Relaxed structures: Fm-3m Al(111) on P-3m1 CaO2H2(0001)

12 cells of Al(111) on 7 of CaO2H2(0001), with [11-2] along [5-4-10]; the film is strained by −3.0% and −3.0% in the plane and +2.5% along its normal. The learned potential PET-MAD placed the film on the substrate, for up to three pairs of terminations. DFT then relaxed up to 6 Å on each side of the interface, with the rest of the substrate held and the rest of the film rigid, and the same atoms of each slab alone.

The interface (Al72Ca28H56O56), relaxed in r2SCAN+rVV10:
212
Lattice="-1.7863 9.2819 0 -7.1452 -6.1879 0 0 0 46.08" pbc="T T F"
H -7.137 -2.073 6.658
H -3.564 -2.073 6.658
H -5.351 1.021 6.658
H -1.778 1.021 6.658
H -7.137 4.114 6.658
H -3.564 4.114 6.658
H -1.778 7.208 6.658
O -7.141 -2.071 7.616
O -3.569 -2.071 7.616
O -5.355 1.023 7.616
O -1.782 1.023 7.616
O -7.141 4.117 7.616
O -3.569 4.117 7.616
O -1.782 7.21 7.616
Ca -5.354 -3.103 8.749
Ca -7.14 -0.009 8.749
Ca -3.567 -0.009 8.749
Ca -8.926 3.085 8.749
Ca -5.354 3.085 8.749
Ca -1.781 3.085 8.749
Ca -3.567 6.179 8.749
O -7.14 -4.133 9.899
O -5.354 -1.039 9.899
O -1.781 -1.039 9.899
O -7.14 2.055 9.899
O -3.567 2.055 9.899
O -5.354 5.149 9.899
O -1.781 5.149 9.899
H -7.145 -4.136 10.861
H -5.359 -1.042 10.861
H -1.786 -1.042 10.861
H -7.145 2.052 10.861
H -3.573 2.052 10.861
H -5.359 5.146 10.861
H -1.786 5.146 10.861
H -7.147 -2.063 11.44
H -3.575 -2.063 11.44
H -5.361 1.031 11.44
H -1.788 1.031 11.44
H -7.147 4.125 11.44
H -3.575 4.125 11.44
H -1.788 7.219 11.44
O -7.145 -2.063 12.402
O -3.573 -2.063 12.402
O -5.359 1.031 12.402
O -1.786 1.031 12.402
O -7.145 4.125 12.402
O -3.573 4.125 12.402
O -1.786 7.219 12.402
Ca -5.359 -3.094 13.551
Ca -7.145 0 13.551
Ca -3.573 0 13.551
Ca 0 0 13.551
Ca -5.359 3.094 13.551
Ca -1.786 3.094 13.551
Ca -3.573 6.188 13.551
O -7.145 -4.125 14.7
O -5.359 -1.031 14.7
O -1.786 -1.031 14.7
O -7.145 2.063 14.7
O -3.573 2.063 14.7
O -5.359 5.157 14.7
O -1.786 5.157 14.7
H -7.145 -4.125 15.667
H -5.359 -1.031 15.667
H -1.786 -1.031 15.667
H -7.145 2.063 15.667
H -3.573 2.063 15.667
H -5.359 5.157 15.667
H -1.786 5.157 15.667
H -7.145 -2.063 16.164
H -3.573 -2.063 16.164
H -5.359 1.031 16.164
H -1.786 1.031 16.164
H -7.145 4.125 16.164
H -3.573 4.125 16.164
H -1.786 7.219 16.164
O -7.145 -2.063 17.131
O -3.573 -2.063 17.131
O -5.359 1.031 17.131
O -1.786 1.031 17.131
O -7.145 4.125 17.131
O -3.573 4.125 17.131
O -1.786 7.219 17.131
Ca -5.359 -3.094 18.28
Ca -7.145 0 18.28
Ca -3.573 0 18.28
Ca 0 0 18.28
Ca -5.359 3.094 18.28
Ca -1.786 3.094 18.28
Ca -3.573 6.188 18.28
O -7.145 -4.125 19.429
O -5.359 -1.031 19.429
O -1.786 -1.031 19.429
O -7.145 2.063 19.429
O -3.573 2.063 19.429
O -5.359 5.157 19.429
O -1.786 5.157 19.429
H -7.135 -4.135 20.393
H -5.358 -1.038 20.393
H -1.785 -1.014 20.393
H -7.161 2.058 20.393
H -3.59 2.06 20.393
H -1.782 5.149 20.393
H -5.352 5.158 20.393
H -3.552 -2.067 20.946
H -5.379 1.046 20.946
H -1.8 1.078 20.945
H -7.119 4.122 20.938
H -1.812 7.199 20.942
H -7.168 -2.077 20.954
H -3.564 4.124 20.978
O -7.161 -2.062 21.917
O -3.568 -2.063 21.91
O -5.364 1.046 21.91
O -1.793 1.049 21.908
O -7.141 4.13 21.901
O -3.573 4.13 21.942
O -1.794 7.218 21.905
Ca -5.366 -3.088 23.035
Ca -7.146 0.009 23.041
Ca -3.575 0.002 23.034
Ca -0.004 0.006 23.017
Ca -5.366 3.103 23.072
Ca -1.792 3.095 23.091
Ca -3.572 6.194 23.076
O -7.137 -4.132 24.184
O -5.36 -1.026 24.177
O -1.784 -1.013 24.18
O -7.161 2.07 24.181
O -3.584 2.052 24.189
O -5.373 5.172 24.186
O -1.776 5.171 24.192
H -7.125 -4.217 25.142
H -5.362 -1.044 25.139
H -1.748 -0.99 25.14
H -3.669 1.94 25.14
H -7.228 2.102 25.14
H -1.672 5.19 25.148
H -5.441 5.25 25.141
Al -5.052 -2.641 27.63
Al -6.84 -0.578 27.634
Al -4.16 -0.061 27.635
Al -1.48 0.458 27.626
Al -5.943 1.999 27.64
Al -0.586 3.035 27.64
Al -7.728 4.063 27.62
Al -4.162 7.157 27.641
Al -1.482 7.672 27.624
Al -3.263 2.52 27.677
Al -5.048 4.575 27.671
Al -2.377 5.095 27.678
Al -6.238 -3.674 29.996
Al -8.023 -1.609 30.012
Al -5.346 -1.094 29.999
Al -2.666 -0.576 30.001
Al -7.135 0.969 30
Al -4.454 1.482 30.013
Al -1.769 1.999 30.011
Al -8.918 3.031 29.992
Al -6.244 3.544 30.009
Al -3.561 4.063 30.031
Al -5.349 6.128 30.01
Al -2.668 6.646 30.011
Al -7.426 -4.704 32.373
Al -6.533 -2.126 32.373
Al -3.854 -1.61 32.373
Al -8.319 -0.063 32.373
Al -5.64 0.453 32.373
Al -2.96 0.968 32.373
Al -7.426 2.515 32.373
Al -4.747 3.031 32.373
Al -2.067 3.547 32.373
Al -6.533 5.094 32.373
Al -3.853 5.609 32.373
Al -2.96 8.188 32.373
Al -7.724 -3.157 34.726
Al -5.044 -2.641 34.726
Al -6.831 -0.579 34.726
Al -4.151 -0.063 34.726
Al -1.472 0.453 34.726
Al -8.617 1.484 34.726
Al -5.938 2 34.726
Al -3.258 2.515 34.726
Al -7.724 4.062 34.726
Al -5.044 4.578 34.726
Al -2.365 5.094 34.726
Al -4.151 7.156 34.726
Al -6.233 -3.677 37.082
Al -8.019 -1.615 37.082
Al -5.339 -1.099 37.082
Al -2.66 -0.583 37.082
Al -7.126 0.964 37.082
Al -4.446 1.479 37.082
Al -1.767 1.995 37.082
Al -8.912 3.026 37.082
Al -6.232 3.542 37.082
Al -3.553 4.058 37.082
Al -5.339 6.12 37.082
Al -2.66 6.636 37.082
Al -7.426 -4.713 39.454
Al -6.533 -2.135 39.454
Al -3.853 -1.619 39.454
Al -8.319 -0.072 39.454
Al -5.64 0.444 39.454
Al -2.96 0.959 39.454
Al -7.426 2.506 39.454
Al -4.746 3.022 39.454
Al -2.067 3.538 39.454
Al -6.533 5.085 39.454
Al -3.853 5.6 39.454
Al -2.96 8.179 39.454

The strained slab of Fm-3m Al(111) alone (Al72), relaxed in r2SCAN+rVV10:
72
Lattice="-1.7863 9.2819 0 -7.1452 -6.1879 0 0 0 25.6" pbc="T T F"
Al -5.052 -2.641 6.9
Al -6.84 -0.576 6.899
Al -4.164 -0.06 6.899
Al -1.483 0.455 6.9
Al -5.949 2.003 6.9
Al -3.269 2.519 6.902
Al -0.59 3.034 6.899
Al -7.734 4.065 6.899
Al -5.056 4.582 6.9
Al -2.375 5.096 6.901
Al -4.161 7.158 6.9
Al -1.482 7.675 6.899
Al -6.238 -3.673 9.266
Al -5.346 -1.094 9.266
Al -2.667 -0.58 9.265
Al -7.132 0.968 9.265
Al -4.454 1.484 9.266
Al -1.775 1.999 9.266
Al -6.24 3.545 9.265
Al -3.561 4.061 9.267
Al -0.881 4.577 9.266
Al -5.346 6.124 9.268
Al -2.667 6.639 9.266
Al -1.775 9.217 9.266
Al -6.54 -2.124 11.621
Al -3.861 -1.608 11.621
Al -5.647 0.454 11.621
Al -2.968 0.97 11.621
Al -0.288 1.486 11.621
Al -7.433 2.517 11.621
Al -4.754 3.033 11.621
Al -2.074 3.548 11.621
Al -6.54 5.095 11.621
Al -3.861 5.611 11.621
Al -1.181 6.127 11.621
Al -2.968 8.189 11.621
Al -5.052 -2.64 13.974
Al -6.838 -0.577 13.974
Al -4.159 -0.061 13.974
Al -1.479 0.454 13.974
Al -5.945 2.001 13.974
Al -3.265 2.517 13.974
Al -0.586 3.033 13.974
Al -7.731 4.064 13.974
Al -5.052 4.58 13.974
Al -2.372 5.095 13.974
Al -4.159 7.158 13.974
Al -1.479 7.674 13.974
Al -6.24 -3.676 16.33
Al -5.347 -1.097 16.33
Al -2.667 -0.582 16.33
Al -7.133 0.965 16.33
Al -4.453 1.481 16.33
Al -1.774 1.997 16.33
Al -6.24 3.543 16.33
Al -3.56 4.059 16.33
Al -0.881 4.575 16.33
Al -5.346 6.122 16.33
Al -2.667 6.637 16.33
Al -1.774 9.216 16.33
Al -6.54 -2.133 18.701
Al -3.86 -1.617 18.701
Al -5.647 0.445 18.701
Al -2.967 0.961 18.701
Al -0.288 1.477 18.701
Al -7.433 2.508 18.701
Al -4.753 3.023 18.701
Al -2.074 3.539 18.701
Al -6.54 5.086 18.701
Al -3.86 5.602 18.701
Al -1.181 6.117 18.701
Al -2.967 8.18 18.701
